Relaxed structures from a DFT study of these cases:
- the reaction C4H12NSi* + H2O → C4H13NOSi + H* at a full inhibitor layer of bis(dimethylamino)dimethylsilane (bound by SiMe2(NMe2)2 + H* → SiC4H12N* + C2H7N; 0.7 per nm²) on methylated amorphous SiO2 (a model of SiOCH), with 2.8 Si-CH3 and 1.4 OH per nm²
- H2O adsorbed on a full inhibitor layer of bis(dimethylamino)dimethylsilane (bound by SiMe2(NMe2)2 + H* → SiC4H12N* + C2H7N; 0.7 per nm²) on methylated amorphous SiO2 (a model of SiOCH), with 2.8 Si-CH3 and 1.4 OH per nm²

They can include metastable forms and reference structures, such as a clean host or a free molecule. Learned potentials proposed many of the starting structures, and made any amorphous part.

A slab (C8H33NO57Si30), relaxed in r2SCAN+rVV10 with the first 34 atoms held:
129
Lattice="12.0481 0 0 -0.1842 12.0409 0 0 0 30" pbc="T T F"
H 6.495 8.504 6
H 1.397 2.37 6.221
H 5.891 4.253 6.189
H 11.44 11.547 6.235
O 0.269 11.591 6.618
O 0.771 2.226 6.933
O 8.161 3.645 7.092
H 10.633 4.226 7.212
Si 6.606 3.958 7.436
Si 6.571 8.685 7.449
Si 0.771 0.764 7.654
O 7.192 10.182 7.744
H 2.94 4.14 7.884
Si 9.444 3.98 8.027
O 5.941 2.668 8.148
O 7.549 7.546 8.092
O 5.076 8.57 8.086
O 2.237 0.405 8.21
O 6.488 5.182 8.481
O 9.145 0.083 8.704
O 11.695 0.874 8.784
O 9.067 5.368 8.81
O 3.884 10.753 8.875
O 9.703 2.679 8.951
Si 7.654 6.183 8.968
Si 7.948 10.878 9.001
Si 3.326 0.06 9.346
Si 10.2 1.178 9.301
Si 4.285 9.267 9.312
O 8.806 9.659 9.647
O 2.968 8.441 9.835
O 6.863 11.426 10.101
O 5.329 9.28 10.562
O 2.308 11.819 10.685
Si 3.013 4.301 9.331
O 3.008 5.896 9.472
O 4.474 1.164 9.662
Si 5.367 2.516 9.671
O 4.38 3.745 9.989
O 1.795 3.609 10.149
O 7.299 6.472 10.512
Si 2.849 7.026 10.585
O 6.535 2.634 10.814
O 10.324 1.085 10.903
Si 9.206 9.484 11.213
O 1.412 6.795 11.308
O 11.728 3.256 11.55
O 10.683 10.032 11.48
O 4.136 7.034 11.586
Si 1.299 3.316 11.664
O 9.016 7.97 11.722
Si 7.094 11.466 11.714
Si 10.47 2.324 11.936
O 9.045 3.151 11.878
Si 7.665 7.1 11.946
Si 4.963 8.408 11.92
Si 7.579 2.413 12.041
Si 2.014 0.297 12.134
O 7.929 0.848 12.058
O 8.183 10.356 12.096
O 1.978 1.932 12.198
O 0.323 11.838 12.334
O 6.406 7.977 12.519
O 1.687 4.57 12.651
O 5.867 11.255 12.743
Si 1.163 6.116 12.767
Si 11.445 10.609 12.783
O 3.961 9.25 12.864
O 7.976 5.958 13.021
O 0.297 9.351 13.257
O 2.757 11.628 13.256
O 10.769 1.804 13.421
O 11.702 6.117 13.374
O 7.082 2.754 13.548
H 9.221 3.897 13.739
O 1.928 7.163 13.766
O 10.427 11.228 13.899
Si 3.355 10.288 13.959
Si 1.14 8.489 14.337
Si 5.978 11.23 14.409
Si 10.337 0.688 14.517
O 9.193 4.308 14.614
Si 8.486 5.779 14.556
H 7.065 9.102 14.712
H 8.289 10.367 14.704
O 8.779 0.984 14.818
H 2.767 2.28 14.775
O 6.226 0.715 14.926
Si 7.39 1.844 14.909
Si 11.276 6.508 14.932
O 9.683 6.853 14.906
O 2.261 9.509 14.883
O 4.545 10.691 14.947
H 1.045 2.613 14.994
C 7.289 10.118 15.045
O 0.035 7.892 15.367
C 1.967 2.356 15.52
H 6.244 5.434 15.469
C 7.105 6.049 15.734
H 6.791 7.094 15.697
O 11.191 0.898 15.841
H 11.348 4.237 15.872
C 11.748 5.213 16.143
H 7.284 10.135 16.137
H 3.889 0.752 16.216
N 1.82 1.095 16.226
H 2.223 3.19 16.194
H 0.788 5.145 16.214
H 9.346 8.41 16.325
C 7.264 2.75 16.498
H 6.34 3.324 16.56
H 8.11 3.407 16.681
H 7.391 5.827 16.763
C 3.05 0.734 16.917
H 10.641 8.944 16.867
H 0.511 10.338 16.895
Si 0.314 0.739 16.986
H 11.37 5.484 17.132
O 9.7 8.913 17.067
H 7.233 1.993 17.286
H 2.8 11.764 17.321
C 0.159 11.048 17.647
H 3.292 1.425 17.741
H 11.883 2.967 17.954
H 11.2 10.762 17.958
C 11.913 1.943 18.333
H 0.811 10.959 18.518
H 10.933 1.716 18.759
H 0.596 1.911 19.144

A slab (C8H33NO57Si30), relaxed in r2SCAN+rVV10 with the first 34 atoms held:
129
Lattice="12.0481 0 0 -0.1842 12.0409 0 0 0 30" pbc="T T F"
H 6.495 8.504 6
H 1.397 2.37 6.221
H 5.891 4.253 6.189
H 11.44 11.547 6.235
O 0.269 11.591 6.618
O 0.771 2.226 6.933
O 8.161 3.645 7.092
H 10.633 4.226 7.212
Si 6.606 3.958 7.436
Si 6.571 8.685 7.449
Si 0.771 0.764 7.654
O 7.192 10.182 7.744
H 2.94 4.14 7.884
Si 9.444 3.98 8.027
O 5.941 2.668 8.148
O 7.549 7.546 8.092
O 5.076 8.57 8.086
O 2.237 0.405 8.21
O 6.488 5.182 8.481
O 9.145 0.083 8.704
O 11.695 0.874 8.784
O 9.067 5.368 8.81
O 3.884 10.753 8.875
O 9.703 2.679 8.951
Si 7.654 6.183 8.968
Si 7.948 10.878 9.001
Si 3.326 0.06 9.346
Si 10.2 1.178 9.301
Si 4.285 9.267 9.312
O 8.806 9.659 9.647
O 2.968 8.441 9.835
O 6.863 11.426 10.101
O 5.329 9.28 10.562
O 2.308 11.819 10.685
Si 3.015 4.302 9.325
O 3.039 5.898 9.439
O 4.469 1.161 9.656
Si 5.357 2.512 9.66
O 4.373 3.738 9.992
O 1.79 3.627 10.146
O 7.319 6.455 10.521
Si 2.861 7.016 10.559
O 6.528 2.609 10.781
O 10.324 1.107 10.909
O 1.407 6.777 11.238
Si 9.187 9.486 11.222
O 11.713 3.281 11.532
O 10.647 10.069 11.526
O 4.138 7.02 11.571
Si 1.282 3.327 11.656
O 9.016 7.972 11.736
Si 7.085 11.481 11.71
O 9.004 3.174 11.789
Si 10.428 2.384 11.914
Si 4.975 8.386 11.912
Si 7.568 2.434 12.009
Si 7.688 7.063 11.965
Si 2.001 0.3 12.13
O 7.917 0.858 12.094
O 8.154 10.354 12.102
O 1.962 1.938 12.192
O 0.306 11.861 12.362
O 6.41 7.933 12.521
O 1.661 4.584 12.646
Si 1.135 6.137 12.705
O 5.838 11.257 12.713
Si 11.392 10.667 12.828
O 3.973 9.229 12.86
O 8.033 5.925 13.04
O 2.743 11.608 13.244
O 11.662 6.175 13.273
O 10.721 1.885 13.417
O 0.202 9.412 13.369
O 6.986 2.797 13.477
O 1.898 7.199 13.689
Si 3.347 10.265 13.942
O 10.367 11.338 13.928
Si 1.108 8.485 14.344
Si 5.956 11.241 14.371
Si 10.253 0.805 14.513
Si 8.454 5.767 14.607
H 7.171 9.163 14.605
O 8.989 4.24 14.797
H 8.297 10.497 14.764
O 6.191 0.727 14.871
O 8.721 1.158 14.901
H 2.868 1.913 14.897
Si 7.271 1.939 14.854
H 1.134 2.25 14.89
Si 11.299 6.455 14.871
O 2.263 9.482 14.874
O 4.54 10.68 14.929
O 9.711 6.761 14.962
C 7.295 10.164 15.019
H 11.637 4.088 15.427
H 6.149 5.61 15.421
O 0.061 7.806 15.377
C 1.979 1.995 15.53
H 6.741 7.267 15.505
H 9.313 3.98 15.686
C 7.017 6.224 15.668
O 11.105 1.03 15.874
C 11.925 5.042 15.87
H 0.97 5.091 15.882
H 7.205 10.102 16.107
N 1.745 0.732 16.214
H 2.143 2.83 16.231
H 11.415 10.168 16.164
H 5.73 3.066 16.303
H 3.795 0.321 16.418
C 6.795 2.834 16.396
H 7.319 3.751 16.633
H 7.237 6.104 16.731
H 10.319 2.469 16.835
Si 0.202 0.391 16.897
H 11.574 5.068 16.901
C 2.894 0.365 17.033
C 11.786 10.611 17.089
H 6.876 2.131 17.231
O 9.802 3.212 17.194
H 0.649 10.076 17.361
H 2.57 11.419 17.478
H 9.038 2.792 17.601
H 3.074 1.09 17.845
H 11.042 10.412 17.865
C 12.02 1.254 18.535
H 0.131 2.332 18.461
H 11.025 1.091 18.956
H 0.695 0.862 19.256

A slab (C8H31NO56Si30), relaxed in r2SCAN+rVV10 with the first 34 atoms held:
126
Lattice="12.0481 0 0 -0.1842 12.0409 0 0 0 30" pbc="T T F"
H 6.495 8.504 6
H 1.397 2.37 6.221
H 5.891 4.253 6.189
H 11.44 11.547 6.235
O 0.269 11.591 6.618
O 0.771 2.226 6.933
O 8.161 3.645 7.092
H 10.633 4.226 7.212
Si 6.606 3.958 7.436
Si 6.571 8.685 7.449
Si 0.771 0.764 7.654
O 7.192 10.182 7.744
H 2.94 4.14 7.884
Si 9.444 3.98 8.027
O 5.941 2.668 8.148
O 7.549 7.546 8.092
O 5.076 8.57 8.086
O 2.237 0.405 8.21
O 6.488 5.182 8.481
O 9.145 0.083 8.704
O 11.695 0.874 8.784
O 9.067 5.368 8.81
O 3.884 10.753 8.875
O 9.703 2.679 8.951
Si 7.654 6.183 8.968
Si 7.948 10.878 9.001
Si 3.326 0.06 9.346
Si 10.2 1.178 9.301
Si 4.285 9.267 9.312
O 8.806 9.659 9.647
O 2.968 8.441 9.835
O 6.863 11.426 10.101
O 5.329 9.28 10.562
O 2.308 11.819 10.685
Si 3.014 4.302 9.33
O 3.011 5.896 9.469
O 4.474 1.164 9.663
Si 5.366 2.516 9.669
O 4.38 3.745 9.989
O 1.797 3.608 10.15
O 7.304 6.468 10.515
Si 2.849 7.024 10.583
O 6.535 2.634 10.81
O 10.325 1.087 10.904
Si 9.207 9.485 11.212
O 1.41 6.789 11.3
O 11.728 3.259 11.546
O 10.684 10.035 11.481
O 4.136 7.032 11.584
Si 1.3 3.316 11.665
O 9.019 7.972 11.72
Si 7.096 11.468 11.713
Si 10.468 2.331 11.93
O 9.042 3.156 11.874
Si 7.672 7.098 11.949
Si 4.966 8.404 11.919
Si 7.577 2.416 12.036
Si 2.014 0.296 12.135
O 7.93 0.851 12.056
O 8.183 10.358 12.097
O 1.976 1.931 12.202
O 0.323 11.837 12.341
O 6.408 7.972 12.518
O 1.687 4.569 12.652
O 5.869 11.261 12.743
Si 1.161 6.118 12.763
Si 11.442 10.609 12.787
O 3.967 9.249 12.863
O 7.995 5.965 13.03
O 0.287 9.354 13.273
O 2.758 11.626 13.256
O 10.764 1.814 13.419
O 11.702 6.12 13.373
O 7.068 2.756 13.539
H 9.221 3.897 13.745
O 1.934 7.168 13.751
O 10.416 11.236 13.894
Si 3.355 10.284 13.957
Si 1.139 8.482 14.343
Si 5.973 11.237 14.406
Si 10.322 0.696 14.505
O 9.172 4.292 14.626
Si 8.497 5.781 14.569
H 7.072 9.111 14.716
H 8.289 10.38 14.716
O 8.764 0.991 14.81
O 6.215 0.721 14.929
Si 7.376 1.853 14.902
H 2.818 2.132 14.882
Si 11.288 6.501 14.941
O 9.698 6.831 14.941
O 2.266 9.503 14.883
O 4.545 10.691 14.946
H 1.089 2.479 15.007
C 7.286 10.128 15.049
H 6.233 5.454 15.429
O 0.055 7.872 15.378
C 1.98 2.219 15.581
C 7.096 6.051 15.725
H 6.801 7.102 15.698
O 11.163 0.901 15.84
H 11.371 4.208 15.832
H 0.83 5.096 16.141
C 11.789 5.174 16.112
H 7.26 10.143 16.142
N 1.786 0.961 16.283
H 2.203 3.054 16.265
H 3.845 0.574 16.362
C 7.248 2.756 16.494
H 6.331 3.344 16.547
H 8.1 3.401 16.686
H 7.354 5.806 16.756
H 0.447 10.231 16.842
Si 0.25 0.634 16.997
C 2.978 0.58 17.027
H 11.452 5.421 17.122
H 7.197 1.998 17.28
H 2.687 11.615 17.436
C 0.006 10.911 17.571
H 11.017 10.605 17.729
H 3.2 1.273 17.856
H 11.861 2.836 18.029
C 11.873 1.803 18.384
H 0.533 10.775 18.518
H 10.889 1.584 18.805
H 0.556 1.736 19.194

A slab (C4H20O56Si29), relaxed in r2SCAN+rVV10 with the first 34 atoms held:
109
Lattice="12.0481 0 0 -0.1842 12.0409 0 0 0 30" pbc="T T F"
H 6.495 8.504 6
H 1.397 2.37 6.221
H 5.891 4.253 6.189
H 11.44 11.547 6.235
O 0.269 11.591 6.618
O 0.771 2.226 6.933
O 8.161 3.645 7.092
H 10.633 4.226 7.212
Si 6.606 3.958 7.436
Si 6.571 8.685 7.449
Si 0.771 0.764 7.654
O 7.192 10.182 7.744
H 2.94 4.14 7.884
Si 9.444 3.98 8.027
O 5.941 2.668 8.148
O 7.549 7.546 8.092
O 5.076 8.57 8.086
O 2.237 0.405 8.21
O 6.488 5.182 8.481
O 9.145 0.083 8.704
O 11.695 0.874 8.784
O 9.067 5.368 8.81
O 3.884 10.753 8.875
O 9.703 2.679 8.951
Si 7.654 6.183 8.968
Si 7.948 10.878 9.001
Si 3.326 0.06 9.346
Si 10.2 1.178 9.301
Si 4.285 9.267 9.312
O 8.806 9.659 9.647
O 2.968 8.441 9.835
O 6.863 11.426 10.101
O 5.329 9.28 10.562
O 2.308 11.819 10.685
Si 3.013 4.297 9.332
O 3.008 5.892 9.471
O 4.473 1.164 9.662
Si 5.367 2.515 9.67
O 4.383 3.745 9.989
O 1.8 3.596 10.151
O 7.306 6.465 10.516
Si 2.849 7.024 10.582
O 6.538 2.631 10.808
O 10.323 1.084 10.904
Si 9.203 9.482 11.212
O 1.409 6.795 11.295
O 11.728 3.253 11.549
O 10.683 10.026 11.473
O 4.137 7.033 11.582
Si 1.299 3.314 11.668
O 9.018 7.97 11.72
Si 7.093 11.467 11.715
Si 10.468 2.325 11.933
O 9.044 3.151 11.876
Si 4.968 8.402 11.918
Si 7.577 2.414 12.038
Si 7.673 7.093 11.953
Si 2.008 0.295 12.132
O 7.928 0.848 12.063
O 8.184 10.358 12.097
O 1.97 1.928 12.216
O 0.317 11.831 12.332
O 6.409 7.969 12.517
O 1.688 4.574 12.643
O 5.864 11.259 12.744
Si 1.159 6.12 12.756
Si 11.442 10.597 12.776
O 3.972 9.248 12.867
O 7.999 5.965 13.035
O 0.286 9.348 13.273
O 2.735 11.618 13.264
O 10.764 1.799 13.419
O 11.7 6.128 13.359
O 7.068 2.764 13.537
H 9.215 3.892 13.736
O 1.936 7.166 13.747
O 10.422 11.223 13.892
Si 3.354 10.28 13.957
Si 1.138 8.475 14.345
Si 5.964 11.247 14.41
Si 10.312 0.682 14.501
O 9.172 4.279 14.62
Si 8.502 5.771 14.575
H 7.048 9.113 14.73
H 8.274 10.372 14.712
O 8.77 1.01 14.824
O 6.22 0.731 14.922
Si 7.374 1.866 14.905
Si 11.3 6.482 14.939
O 2.259 9.505 14.882
O 4.53 10.712 14.949
O 9.709 6.81 14.955
C 7.272 10.131 15.054
H 6.232 5.458 15.432
O 0.056 7.861 15.378
C 7.101 6.045 15.729
H 6.819 7.1 15.706
H 11.44 4.169 15.766
O 11.145 0.863 15.876
H 11.872 0.266 16.055
H 0.883 5.081 16.076
C 11.839 5.136 16.068
H 7.255 10.155 16.146
C 7.243 2.766 16.495
H 6.328 3.356 16.549
H 8.098 3.407 16.691
H 7.358 5.794 16.758
H 11.516 5.34 17.091
H 7.19 2.006 17.279
